Relaxed point defects in BAlN2Si38C38 (Pm)

Each is one defect in a periodic cell, named by the atoms that it adds and removes. Nearby atoms may have rearranged, and its site needn't be the most stable one. Unless it was free, the lattice is the bulk crystal's, which may come from another functional.

Sc in place of one Si atom (Al2B2C76N4ScSi75, charge -1), loosely relaxed in r2SCAN:
160
Lattice="10.62 -6.1438 0.0018 10.62 6.1438 0.0018 -1.7668 0 12.5357" pbc="T T T"
Si 10.611 -3.076 0.025
Si 21.235 0.001 0.006
Si 7.97 1.533 0.034
Si 10.617 3.077 0.022
C 7.976 -4.614 1.887
C 5.313 -3.071 1.879
C 10.607 -3.079 1.948
C 2.653 -1.525 1.874
C 7.978 -1.545 1.874
C 13.276 -1.535 1.873
C -0.011 -0.001 1.893
C 5.299 -0.002 1.858
C 10.63 -0.024 1.869
C 15.932 -0.003 1.875
C 2.649 1.525 1.875
C 13.276 1.525 1.878
C 5.301 3.07 1.865
C 10.622 3.081 1.932
C 7.978 4.62 1.88
C 7.989 1.529 1.954
Si 9.731 -4.64 2.544
Si 7.089 -3.076 2.504
Si 12.413 -3.075 2.525
Si 4.418 -1.531 2.513
Si 9.729 -1.512 2.535
Si 15.04 -1.537 2.514
Si 1.749 -0.002 2.538
Si 7.054 -0.037 2.509
Si 12.384 -0.011 2.536
Si 17.696 0.001 2.51
Si 4.422 1.53 2.507
Si 9.808 1.496 2.53
Si 15.045 1.531 2.51
Si 7.064 3.103 2.512
Si 12.422 3.075 2.523
Si 9.73 4.632 2.538
C 6.981 -0.186 4.326
N 10.019 1.391 4.285
C 7.015 3.252 4.332
N 9.72 -4.735 4.379
C 7.144 -3.104 4.386
C 12.446 -3.074 4.365
C 4.395 -1.533 4.395
C 15.017 -1.51 4.396
N 9.708 -1.427 4.357
C 1.612 -0.004 4.428
C 12.281 -0.02 4.426
C 17.718 0.029 4.392
C 4.417 1.521 4.391
C 15.051 1.523 4.391
C 12.48 3.078 4.361
N 9.714 4.723 4.373
Sc 8.066 1.504 4.942
Si 7.999 -4.636 5.011
Si 5.312 -3.071 5.006
Al 10.611 -3.062 4.981
Si 2.618 -1.527 5.009
Si 7.978 -1.538 4.996
Si 13.242 -1.528 5.011
B 0.025 -0.001 5.031
Si 5.298 -0.02 5.012
Si 15.933 0 5.014
B 10.71 0.056 5.002
Si 2.615 1.524 5.006
Si 13.252 1.523 5.004
Si 5.299 3.093 5.006
Al 10.663 3.077 4.978
Si 7.971 4.655 5.003
C -0.018 0.001 6.726
C 10.606 0.013 6.723
C 7.982 -4.606 6.879
C 5.315 -3.069 6.886
C 10.6 -3.069 6.928
C 2.645 -1.534 6.891
C 7.981 -1.535 6.876
C 13.268 -1.536 6.893
C 5.306 0.002 6.898
C 15.933 -0.001 6.895
C 2.647 1.535 6.888
C 13.272 1.536 6.888
C 5.304 3.072 6.893
C 10.591 3.073 6.931
C 7.977 4.61 6.88
C 7.957 1.541 7.064
Si 11.479 -4.615 7.463
Si 8.862 -3.067 7.519
Si 14.15 -3.072 7.51
Si 6.203 -1.529 7.503
Si 11.477 -1.518 7.462
Si 16.82 -1.541 7.508
Si 3.531 0.002 7.511
Si 8.87 0.013 7.498
Si 14.152 -0.001 7.508
Si 19.496 -0.002 7.478
Si 6.198 1.539 7.537
Si 11.479 1.53 7.467
Si 16.822 1.537 7.504
Si 8.849 3.066 7.55
Si 14.153 3.074 7.503
Si 11.476 4.617 7.468
C 11.494 -4.621 9.372
C 8.84 -3.073 9.405
C 14.156 -3.075 9.399
C 6.2 -1.535 9.393
C 11.495 -1.523 9.373
C 16.819 -1.539 9.397
C 3.538 0.002 9.398
C 8.867 -0.013 9.406
C 14.161 0 9.394
C 19.481 0.001 9.38
C 6.177 1.537 9.426
C 11.497 1.525 9.377
C 16.82 1.537 9.39
C 8.846 3.086 9.439
C 14.16 3.072 9.391
C 11.495 4.623 9.376
Si 9.733 -4.607 10.019
Si 7.082 -3.071 10.025
Si 12.377 -3.072 9.995
Si 4.425 -1.534 10.016
Si 9.737 -1.543 10.028
Si 15.044 -1.538 10.02
Si 1.764 0.001 10.01
Si 7.085 0.005 10.022
Si 12.385 0 10.012
Si 17.708 -0.001 10.009
Si 4.421 1.536 10.039
Si 9.734 1.537 10.028
Si 15.046 1.536 10.017
Si 7.078 3.067 10.043
Si 12.379 3.074 9.998
Si 9.736 4.613 10.031
C 9.73 -4.607 11.923
C 7.082 -3.075 11.917
C 12.384 -3.075 11.895
C 4.431 -1.537 11.908
C 9.736 -1.549 11.924
C 15.05 -1.537 11.912
C 1.769 0.001 11.898
C 7.085 0 11.92
C 12.392 -0.002 11.904
C 17.706 0 11.903
C 4.43 1.535 11.932
C 9.734 1.537 11.929
C 15.051 1.536 11.912
C 7.08 3.07 11.939
C 12.386 3.073 11.902
C 9.734 4.613 11.928
Si 14.153 -3.073 12.529
Si 0.888 -1.529 12.533
Si 6.202 -1.539 12.53
Si 11.508 -1.538 12.533
Si 16.821 -1.531 12.536
Si 3.535 -0.001 12.526
Si 8.856 -0.011 12.531
Si 14.161 -0.002 12.529
Si 0.885 1.531 12.532
Si 11.509 1.531 12.536
Si 16.822 1.532 12.533
Si 14.16 3.073 12.529

Sc in place of one Si atom (Al2B2C76N4ScSi75, charge +1), loosely relaxed in r2SCAN:
160
Lattice="10.62 -6.1438 0.0018 10.62 6.1438 0.0018 -1.7668 0 12.5357" pbc="T T T"
Si 10.611 -3.08 0.008
Si 21.229 -0.005 0.008
Si 7.962 1.524 0.011
Si 10.603 3.05 0.03
Si 13.27 4.604 0.007
C 10.679 -0.06 1.773
C 7.979 -4.61 1.89
C 5.317 -3.069 1.882
C 2.639 -1.54 1.884
C 7.965 -1.531 1.854
C 13.287 -1.544 1.871
C -0.013 -0.013 1.896
C 5.281 -0.007 1.857
C 15.936 -0.003 1.876
C 2.642 1.522 1.877
C 7.972 1.512 1.935
C 13.282 1.522 1.883
C 5.306 3.064 1.867
C 7.978 4.62 1.881
C 10.604 -3.081 1.967
C 10.595 3.022 2.013
Si 9.728 -1.491 2.418
Si 9.764 1.36 2.445
Si 9.728 -4.649 2.532
Si 7.096 -3.067 2.491
Si 12.421 -3.075 2.515
Si 4.411 -1.536 2.508
Si 15.053 -1.54 2.511
Si 1.748 -0.006 2.535
Si 7.026 -0.029 2.503
Si 12.408 -0.022 2.519
Si 17.694 0.006 2.507
Si 4.416 1.531 2.503
Si 15.055 1.533 2.507
Si 7.068 3.102 2.505
Si 12.415 3.054 2.526
Si 9.716 4.628 2.535
N 9.632 -1.024 4.229
N 9.779 0.608 4.197
C 6.932 -0.111 4.333
C 7.033 3.268 4.321
N 9.729 -4.741 4.384
C 7.187 -3.062 4.378
C 12.466 -3.06 4.358
C 4.391 -1.533 4.394
C 15.041 -1.508 4.394
C 1.61 0.002 4.432
C 12.343 -0.018 4.427
C 17.714 0.057 4.392
C 4.409 1.538 4.389
C 15.063 1.541 4.391
C 12.457 3.061 4.369
N 9.692 4.8 4.374
Si 7.994 -4.616 5.019
Al 10.716 -3.243 5.047
Si 5.321 -3.057 5.012
Si 2.636 -1.512 5.02
Si 7.909 -1.452 5.006
Si 13.286 -1.531 5.021
B 0.014 0.042 5.032
Si 5.262 0.003 5.02
Si 15.937 0.012 5.018
Si 2.634 1.525 5.013
Sc 8.063 1.538 4.993
Si 13.277 1.528 5.021
Si 5.312 3.098 5.007
Si 7.943 4.683 5.011
B 10.881 -0.001 5.106
Al 10.773 3.463 5.106
C -0.019 0.009 6.734
C 10.65 -0.003 6.753
C 7.985 -4.596 6.879
C 5.324 -3.061 6.885
C 10.599 -3.057 6.94
C 2.642 -1.533 6.899
C 7.989 -1.515 6.869
C 13.286 -1.539 6.896
C 5.298 0.007 6.901
C 15.938 0.007 6.896
C 2.648 1.539 6.892
C 13.284 1.542 6.892
C 5.315 3.072 6.892
C 7.976 4.619 6.883
C 10.573 3.062 6.951
C 7.96 1.538 7.082
Si 11.49 -4.618 7.49
Si 8.853 -3.058 7.52
Si 14.165 -3.072 7.518
Si 6.2 -1.519 7.507
Si 11.511 -1.524 7.489
Si 16.817 -1.535 7.515
Si 3.532 0.007 7.524
Si 8.886 0.015 7.509
Si 14.165 0.001 7.518
Si 19.49 0.006 7.491
Si 6.194 1.538 7.547
Si 11.505 1.525 7.48
Si 16.824 1.542 7.51
Si 14.163 3.077 7.513
Si 11.485 4.642 7.508
Si 8.824 3.075 7.572
C 11.493 -4.62 9.383
C 8.841 -3.073 9.397
C 14.162 -3.077 9.401
C 6.203 -1.532 9.389
C 11.509 -1.531 9.379
C 16.82 -1.539 9.401
C 3.532 0.001 9.403
C 8.88 -0.015 9.405
C 14.165 0 9.398
C 19.48 0 9.389
C 6.177 1.537 9.428
C 11.503 1.528 9.376
C 16.822 1.539 9.391
C 8.842 3.089 9.445
C 14.163 3.074 9.393
C 11.488 4.618 9.394
Si 9.729 -4.607 10.023
Si 7.082 -3.07 10.022
Si 12.388 -3.075 10.006
Si 9.749 -1.553 10.017
Si 4.426 -1.533 10.015
Si 15.047 -1.539 10.025
Si 1.763 0.001 10.023
Si 7.089 0.005 10.011
Si 12.391 -0.002 10.016
Si 17.705 0 10.015
Si 4.42 1.533 10.041
Si 9.74 1.543 10.022
Si 15.049 1.536 10.021
Si 7.073 3.067 10.048
Si 12.386 3.071 10.008
Si 9.726 4.609 10.05
C 9.727 -4.614 11.928
C 7.082 -3.074 11.915
C 12.389 -3.083 11.9
C 9.75 -1.569 11.902
C 4.425 -1.536 11.903
C 15.05 -1.541 11.916
C 1.758 -0.007 11.905
C 7.091 -0.002 11.903
C 12.394 -0.004 11.906
C 17.704 -0.001 11.907
C 4.425 1.528 11.93
C 9.743 1.538 11.917
C 15.052 1.535 11.915
C 7.075 3.064 11.944
C 12.389 3.07 11.907
C 9.724 4.597 11.955
Si 3.543 -3.071 12.527
Si 6.194 -1.535 12.506
Si 11.518 -1.546 12.526
Si 16.819 -1.532 12.535
Si 3.527 -0.005 12.523
Si 8.878 -0.024 12.462
Si 14.164 -0.004 12.529
Si 0.883 1.528 12.533
Si 11.515 1.528 12.533
Si 16.821 1.532 12.53
Si 3.537 3.066 12.529
